Relaxed structures from a DFT study of the aqueous equilibrium [Co(OH)3(H2O)3] ⇌ [Co(OH)4(H2O)2]⁻ + H⁺

They can include metastable forms and fragments. Learned potentials proposed many of the starting structures.

A dissolved species with 12 outer waters (1 Co, 30 H and 17 O atoms, charge -1, quintet), relaxed in B3LYP-D4 in a continuum of water:
48
pbc="F F F"
Co 0.361 0.213 -0.203
O 0.509 -1.034 1.203
O -0.766 1.722 -0.159
O 0.93 -0.36 -1.955
O 2.06 1.097 0.147
O -1.604 -0.784 -0.63
H 1.449 -1.248 1.362
H -0.299 2.57 0.001
H 1.8 0.03 -2.159
H 2.023 1.673 0.934
H -2.09 -0.262 -1.299
H -1.595 -1.723 -0.927
O -2.498 1.379 -2.245
H -1.886 1.671 -1.524
H -1.894 1.077 -2.961
O 3.448 -1.008 1.108
H 3.039 -0.178 0.737
H 3.894 -0.725 1.919
O -0.095 0.641 3.337
H 0.157 -0.02 2.647
H -0.965 0.969 3.004
O -0.616 0.31 -4.022
H -0.944 -0.514 -4.412
H -0.032 0.023 -3.261
O -2.422 1.366 2.009
H -2.787 0.452 1.976
H -1.887 1.474 1.182
O 0.497 4.15 0.585
H -0.181 4.747 0.935
H 0.885 3.708 1.378
O -3.404 -1.257 2.173
H -4.073 -1.426 1.493
H -2.672 -1.896 1.971
O 1.593 2.614 2.57
H 0.983 1.919 2.941
H 2.156 2.904 3.302
O 3.447 1.268 -2.094
H 4.249 0.741 -1.968
H 3.015 1.297 -1.194
O 1.085 -3.005 -2.142
H 1.213 -3.217 -3.079
H 1.054 -2.002 -2.1
O -1.377 -3.473 -1.151
H -1.956 -3.913 -1.791
H -0.481 -3.415 -1.579
O -1.3 -2.964 1.659
H -0.597 -2.272 1.527
H -1.431 -3.315 0.756

A dissolved species with 12 outer waters (1 Co, 32 H and 18 O atoms, charge -1, singlet), relaxed in B3LYP-D4 in a continuum of water:
51
pbc="F F F"
Co 0.111 -0.246 0.023
O 0.98 -1.636 -1.163
O -0.765 0.943 1.196
O 1.757 0.749 0.087
O 0.818 -1.333 1.55
O -1.473 -1.329 -0.048
O -0.429 0.776 -1.477
H -1.4 0.781 -1.479
H 1.721 1.384 -0.643
H 0.354 -2.209 1.549
H 1.966 -1.53 -1.108
H -0.382 1.832 1.09
H -2.189 -0.826 0.369
H 0.728 -1.452 -2.108
H 0.54 -0.908 2.406
O -0.224 0.048 3.612
H 0.484 0.61 4.002
H -0.503 0.517 2.77
O 0.198 3.816 1.113
H 0.234 3.718 0.133
H 1.047 3.446 1.436
O 3.548 -1.012 -0.618
H 2.98 -0.237 -0.308
H 4.069 -0.669 -1.36
O 1.873 1.646 4.548
H 2.16 1.907 3.634
H 2.589 1.089 4.887
O -2.408 -1.856 -2.422
H -2.966 -2.646 -2.383
H -2.037 -1.718 -1.486
O -0.828 -3.512 1.286
H -1.22 -2.742 0.776
H -0.365 -4.024 0.589
O -3.361 1.304 0.551
H -3.407 1.138 -0.413
H -2.396 1.205 0.778
O 2.439 2.372 2
H 3.337 2.67 1.791
H 2.197 1.691 1.286
O 0.22 3.334 -1.623
H -0.055 2.367 -1.585
H -0.491 3.786 -2.1
O -3.498 0.663 -2.225
H -3.182 -0.255 -2.41
H -3.218 1.191 -2.988
O -0.037 -0.84 -3.528
H -0.185 -0.094 -2.873
H -0.863 -1.357 -3.426
O 0.659 -4.412 -0.939
H 0.103 -4.7 -1.679
H 0.769 -3.443 -1.07

A dissolved species with 12 outer waters (1 Co, 32 H and 18 O atoms, charge -1, singlet), relaxed in B3LYP-D4 in a continuum of water:
51
pbc="F F F"
Co 0.061 -0.051 0.849
O 1.292 -1.574 0.544
O -1.234 1.287 1.222
O 1.503 1.215 0.948
O 0.334 -0.428 2.807
O -1.359 -1.345 0.772
O -0.05 0.303 -0.991
H -0.837 -0.162 -1.307
H 2.016 1.101 0.135
H -0.016 -1.334 2.994
H 2.241 -1.44 0.807
H -0.829 2.145 1.006
H -2.193 -0.863 0.865
H 1.29 -1.94 -0.374
H -0.235 0.181 3.341
O -3.226 1.199 -0.568
H -4.035 1.068 -0.053
H -2.486 1.225 0.109
O -2.843 -0.58 -2.686
H -3.013 0.007 -1.911
H -2.423 -1.391 -2.31
O 0.474 3.649 0.526
H 0.944 2.787 0.715
H 0.189 3.54 -0.403
O -1.585 -2.744 -1.471
H -0.655 -2.836 -1.763
H -1.504 -2.244 -0.604
O 1.38 -0.256 -3.153
H 0.664 -0.011 -3.774
H 0.97 -0.011 -2.274
O -1.07 0.856 -4.265
H -0.852 1.596 -3.664
H -1.702 0.311 -3.735
O -1.504 1.304 3.813
H -1.155 2.138 4.163
H -1.492 1.407 2.808
O -0.861 -2.887 2.811
H -1.632 -2.94 3.395
H -1.175 -2.378 1.996
O 1.199 -2.674 -1.979
H 1.848 -3.345 -2.239
H 1.338 -1.895 -2.578
O 3.316 0.946 2.806
H 2.589 1.103 2.117
H 3.952 1.665 2.679
O -0.227 2.683 -2.118
H -0.157 1.802 -1.635
H 0.653 2.823 -2.5
O 3.834 -1.343 1.429
H 3.78 -0.507 1.962
H 4.485 -1.16 0.735

A dissolved species with 12 outer waters (1 Co, 32 H and 18 O atoms, charge -1, singlet), relaxed in B3LYP-D4 in a continuum of water:
51
pbc="F F F"
Co 0.64 -0.419 0.541
O 2.217 -1.639 0.324
O -0.915 0.608 0.834
O 1.795 1.066 0.958
O 0.77 -0.885 2.491
O -0.456 -1.959 0.202
O 0.669 0.058 -1.289
H -0.213 -0.104 -1.688
H 1.955 1.556 0.139
H 0.45 -1.813 2.626
H 3.008 -1.223 0.751
H -0.735 1.505 0.511
H -1.356 -1.642 0.04
H 2.441 -1.734 -0.634
H 0.153 -0.313 3.01
O 4.026 -0.088 1.635
H 4.75 0.252 1.089
H 3.225 0.488 1.412
O -0.626 3.737 0.139
H -0.175 3.557 0.998
H -0.018 3.383 -0.555
O 1.056 2.614 -1.722
H 0.915 2.808 -2.66
H 0.887 1.624 -1.615
O 0.25 -3.497 -1.832
H -0.006 -2.917 -1.052
H 1.02 -3.035 -2.214
O -0.311 -3.376 2.375
H -0.432 -2.941 1.47
H 0.341 -4.08 2.239
O 0.743 2.986 2.471
H 1.163 2.245 1.937
H 0.076 2.522 3.008
O -1.064 0.923 3.398
H -1.157 0.837 2.392
H -1.908 0.641 3.779
O -1.803 -0.182 -2.684
H -1.92 -1.131 -2.915
H -2.422 -0.002 -1.937
O -3.269 0.453 -0.414
H -3.415 1.424 -0.471
H -2.407 0.403 0.088
O 2.305 -1.602 -2.398
H 1.674 -0.866 -2.094
H 3.023 -1.177 -2.889
O -3.261 3.261 -0.45
H -3.795 3.682 0.24
H -2.321 3.426 -0.183
O -1.859 -2.873 -3.423
H -1.093 -3.167 -2.86
H -2.614 -3.395 -3.112

A dissolved species with 12 outer waters (1 Co, 32 H and 18 O atoms, charge -1, singlet), relaxed in B3LYP-D4 in a continuum of water:
51
pbc="F F F"
Co 0.734 0.053 -0.161
O 2.191 -1.254 -0.629
O -0.661 1.218 0.352
O 2.036 1.45 0.102
O 1.019 -0.511 1.712
O -0.518 -1.37 -0.42
O 0.554 0.546 -1.99
H -0.355 0.334 -2.254
H 2.063 1.967 -0.719
H 0.249 -1.035 2.07
H 3.044 -0.909 -0.267
H -0.245 1.927 0.864
H -1.221 -1.272 0.239
H 2.312 -1.292 -1.61
H 1.115 0.237 2.36
O -4.042 0.262 -1.042
H -4.962 0.466 -1.262
H -3.535 1.103 -1.186
O -1.212 -4.382 1.985
H -0.759 -4.285 1.106
H -2.114 -4.667 1.773
O -1.094 -1.752 2.843
H -1.813 -1.244 2.402
H -1.196 -2.686 2.54
O 1.276 3.031 -2.461
H 0.61 3.613 -2.067
H 0.92 2.103 -2.32
O 1.795 3.367 1.87
H 1.866 2.65 1.161
H 1.055 3.928 1.596
O -2.314 2.336 -1.372
H -1.632 1.944 -0.742
H -2.574 3.178 -0.97
O -2.733 0.036 1.514
H -1.944 0.526 1.137
H -3.342 -0.03 0.752
O 2.115 -1.036 -3.342
H 1.485 -0.354 -2.943
H 2.849 -0.524 -3.713
O 0.126 -3.896 -0.322
H -0.086 -2.907 -0.386
H -0.26 -4.291 -1.118
O -2.046 -1.104 -2.589
H -2.842 -0.695 -2.196
H -1.456 -1.254 -1.796
O 1.207 1.404 3.621
H 0.322 1.515 4.001
H 1.363 2.222 3.08
O 4.243 0.137 0.518
H 3.471 0.774 0.372
H 4.936 0.423 -0.095
